Relaxed structures: F-43m YPtSb(110) on F-43m InP(110)

3 cells of YPtSb(110) on 4 of InP(110), with [1-1-2] along [1-10]; the film is strained by +3.5% and +3.5% in the plane and −2.6% along its normal. The learned potential PET-MAD placed the film on the substrate, for up to three pairs of terminations. DFT then relaxed up to 6 Å on each side of the interface, with the rest of the substrate held and the rest of the film rigid, and the same atoms of each slab alone.

The interface (44 In, 44 P, 30 Pt, 30 Sb and 30 Y atoms), relaxed in r2SCAN+rVV10:
178
Lattice="8.3241 0 0 0 11.772 0 0 0 57.6" pbc="T T F"
P 2.079 4.235 7
P 6.241 4.235 7
P 2.079 10.121 7
P 6.241 10.121 7
In 4.16 5.468 7.661
In 8.322 5.468 7.661
In 4.16 11.354 7.661
In 8.322 11.354 7.661
In 2.084 2.93 9.221
In 6.246 2.93 9.221
In 2.084 8.816 9.221
In 6.246 8.816 9.221
P 0.002 1.466 9.321
P 4.164 1.466 9.321
P 0.002 7.352 9.321
P 4.164 7.352 9.321
P 2.082 4.383 11.354
P 6.244 4.383 11.354
In 0.002 5.865 11.415
In 4.164 5.865 11.415
P 2.082 10.269 11.354
P 6.244 10.269 11.354
In 0.002 11.752 11.415
In 4.164 11.752 11.415
P 0 1.472 13.461
P 4.162 1.472 13.461
In 2.081 2.943 13.461
In 6.243 2.943 13.461
P 0 7.358 13.461
P 4.162 7.358 13.461
In 2.081 8.829 13.461
In 6.243 8.829 13.461
In 0 0 15.542
In 4.162 0 15.542
P 2.081 4.415 15.542
P 6.243 4.415 15.542
In 0 5.886 15.542
In 4.162 5.886 15.542
P 2.081 10.3 15.542
P 6.243 10.3 15.542
P 0 1.472 17.623
P 4.162 1.472 17.623
In 2.081 2.943 17.623
In 6.243 2.943 17.623
P 0 7.358 17.623
P 4.162 7.358 17.623
In 2.081 8.829 17.623
In 6.243 8.829 17.623
In 0 0 19.704
In 4.162 0 19.704
P 2.081 4.415 19.704
P 6.243 4.415 19.704
In 0 5.886 19.704
In 4.162 5.886 19.704
P 2.081 10.3 19.704
P 6.243 10.3 19.704
P 0 1.472 21.785
P 4.162 1.472 21.785
In 2.081 2.943 21.785
In 6.243 2.943 21.785
P 0 7.358 21.785
P 4.162 7.358 21.785
In 2.081 8.829 21.785
In 6.243 8.829 21.785
In 8.254 0 23.85
In 4.121 5.882 23.849
P 2.048 10.357 23.842
In 4.235 11.664 23.782
P 2.058 4.388 23.878
P 6.244 4.479 23.864
In 0.018 5.927 23.901
P 6.283 10.166 23.948
P 4.326 1.452 25.739
In 2.146 2.728 25.827
P 3.998 7.508 25.838
P 8.243 1.473 25.915
In 6.276 3.097 26.01
In 1.963 9.061 26.02
P 0.094 7.308 26.091
In 6.235 8.671 26.083
In 3.867 5.95 27.757
In 4.249 0.36 27.994
P 2.349 3.837 28.046
P 6.196 4.799 27.984
In 0.452 5.528 27.966
In 8.062 0.125 28.077
P 1.966 10.45 28.177
P 6.215 10.06 28.266
Y 4.579 3.923 30.069
Y 7.725 8.264 30.095
Pt 7.244 5.328 30.179
Sb 2.335 6.597 30.209
Y 2.06 0.465 30.304
Sb 7.489 2.072 30.292
Pt 2.132 9.326 30.347
Pt 4.79 1.183 30.478
Sb 4.809 10.189 30.534
Y 0.674 4.276 32.338
Pt 3.433 5.194 32.484
Sb 6.24 6.199 32.466
Pt 6.354 9.078 32.467
Sb 0.763 10.122 32.527
Y 6.388 0.24 32.632
Pt 0.718 1.402 32.577
Sb 3.464 2.292 32.586
Y 3.571 8.12 32.599
Y 2.146 0.292 34.776
Pt 4.88 1.304 34.775
Sb 7.651 2.285 34.776
Y 4.921 4.216 34.776
Pt 7.655 5.228 34.775
Sb 2.102 6.209 34.776
Y 7.696 8.14 34.776
Pt 2.106 9.152 34.775
Sb 4.877 10.133 34.776
Y 6.308 0.292 37.036
Pt 0.718 1.304 37.035
Sb 3.489 2.285 37.036
Y 0.759 4.216 37.036
Pt 3.493 5.228 37.035
Sb 6.264 6.209 37.036
Y 3.534 8.14 37.036
Pt 6.268 9.152 37.035
Sb 0.715 10.133 37.036
Y 2.146 0.292 39.295
Pt 4.88 1.304 39.294
Sb 7.651 2.285 39.296
Y 4.921 4.216 39.295
Pt 7.655 5.228 39.294
Sb 2.102 6.209 39.296
Y 7.696 8.14 39.295
Pt 2.106 9.152 39.294
Sb 4.877 10.133 39.296
Y 6.308 0.292 41.555
Pt 0.718 1.304 41.554
Sb 3.489 2.285 41.555
Y 0.759 4.216 41.555
Pt 3.493 5.228 41.554
Sb 6.264 6.209 41.555
Y 3.534 8.14 41.555
Pt 6.268 9.152 41.554
Sb 0.715 10.133 41.555
Y 2.146 0.292 43.815
Pt 4.88 1.304 43.814
Sb 7.651 2.285 43.815
Y 4.921 4.216 43.815
Pt 7.655 5.228 43.814
Sb 2.102 6.209 43.815
Y 7.696 8.14 43.815
Pt 2.106 9.152 43.814
Sb 4.877 10.133 43.815
Y 6.308 0.292 46.074
Pt 0.718 1.304 46.074
Sb 3.489 2.285 46.075
Y 0.759 4.216 46.074
Pt 3.493 5.228 46.074
Sb 6.264 6.209 46.075
Y 3.534 8.14 46.074
Pt 6.268 9.152 46.074
Sb 0.715 10.133 46.075
Y 2.177 0.271 48.328
Pt 4.91 1.281 48.348
Sb 7.631 2.3 48.312
Y 4.951 4.195 48.328
Pt 7.685 5.205 48.348
Sb 2.082 6.224 48.312
Y 7.726 8.119 48.328
Pt 2.135 9.129 48.348
Sb 4.856 10.148 48.312
Pt 0.726 1.292 50.356
Pt 3.5 5.216 50.356
Pt 6.275 9.14 50.356
Y 6.333 0.275 50.53
Y 0.784 4.199 50.53
Y 3.559 8.123 50.53
Sb 3.464 2.305 50.643
Sb 6.239 6.229 50.643
Sb 0.689 10.153 50.643

The strained slab of F-43m YPtSb(110) alone (30 Pt, 30 Sb and 30 Y atoms), relaxed in r2SCAN+rVV10:
90
Lattice="8.3241 0 0 0 11.772 0 0 0 33.6" pbc="T T F"
Sb 7.602 2.328 6.564
Sb 2.053 6.252 6.563
Sb 4.827 10.176 6.563
Y 2.12 0.317 6.693
Y 4.896 4.24 6.694
Y 7.671 8.165 6.694
Pt 4.808 1.359 6.887
Pt 7.585 5.285 6.887
Pt 2.035 9.209 6.887
Y 6.289 0.313 8.88
Pt 0.733 1.294 8.906
Sb 3.419 2.342 8.908
Y 0.74 4.237 8.88
Pt 3.508 5.218 8.905
Sb 6.194 6.266 8.908
Y 3.514 8.161 8.88
Pt 6.283 9.142 8.905
Sb 0.644 10.19 8.908
Y 2.11 0.325 11.154
Pt 4.844 1.336 11.153
Sb 7.615 2.318 11.154
Y 4.885 4.249 11.154
Pt 7.618 5.26 11.153
Sb 2.065 6.242 11.154
Y 7.659 8.173 11.154
Pt 2.069 9.184 11.153
Sb 4.84 10.166 11.154
Y 6.272 0.325 13.413
Pt 0.682 1.336 13.413
Sb 3.453 2.318 13.414
Y 0.722 4.249 13.413
Pt 3.456 5.26 13.413
Sb 6.228 6.242 13.414
Y 3.497 8.173 13.413
Pt 6.231 9.184 13.413
Sb 0.678 10.166 13.414
Y 2.11 0.325 15.673
Pt 4.844 1.336 15.672
Sb 7.615 2.318 15.673
Y 4.885 4.249 15.673
Pt 7.618 5.26 15.672
Sb 2.065 6.242 15.673
Y 7.659 8.173 15.673
Pt 2.069 9.184 15.672
Sb 4.84 10.166 15.673
Y 6.272 0.325 17.933
Pt 0.682 1.336 17.932
Sb 3.453 2.318 17.933
Y 0.722 4.249 17.933
Pt 3.456 5.26 17.932
Sb 6.228 6.242 17.933
Y 3.497 8.173 17.933
Pt 6.231 9.184 17.932
Sb 0.678 10.166 17.933
Y 2.11 0.325 20.192
Pt 4.844 1.336 20.192
Sb 7.615 2.318 20.193
Y 4.885 4.249 20.192
Pt 7.618 5.26 20.192
Sb 2.065 6.242 20.193
Y 7.659 8.173 20.192
Pt 2.069 9.184 20.192
Sb 4.84 10.166 20.193
Y 6.272 0.325 22.452
Pt 0.682 1.336 22.451
Sb 3.453 2.318 22.453
Y 0.722 4.249 22.452
Pt 3.456 5.26 22.451
Sb 6.228 6.242 22.453
Y 3.497 8.173 22.452
Pt 6.231 9.184 22.451
Sb 0.678 10.166 22.453
Y 2.14 0.304 24.706
Pt 4.873 1.314 24.726
Sb 7.595 2.333 24.69
Y 4.915 4.228 24.706
Pt 7.648 5.238 24.726
Sb 2.045 6.257 24.69
Y 7.689 8.152 24.706
Pt 2.099 9.162 24.726
Sb 4.82 10.181 24.69
Pt 0.689 1.324 26.734
Pt 3.464 5.248 26.734
Pt 6.238 9.172 26.734
Y 6.297 0.307 26.908
Y 0.748 4.231 26.908
Y 3.522 8.155 26.908
Sb 3.428 2.338 27.021
Sb 6.202 6.262 27.021
Sb 0.653 10.186 27.021
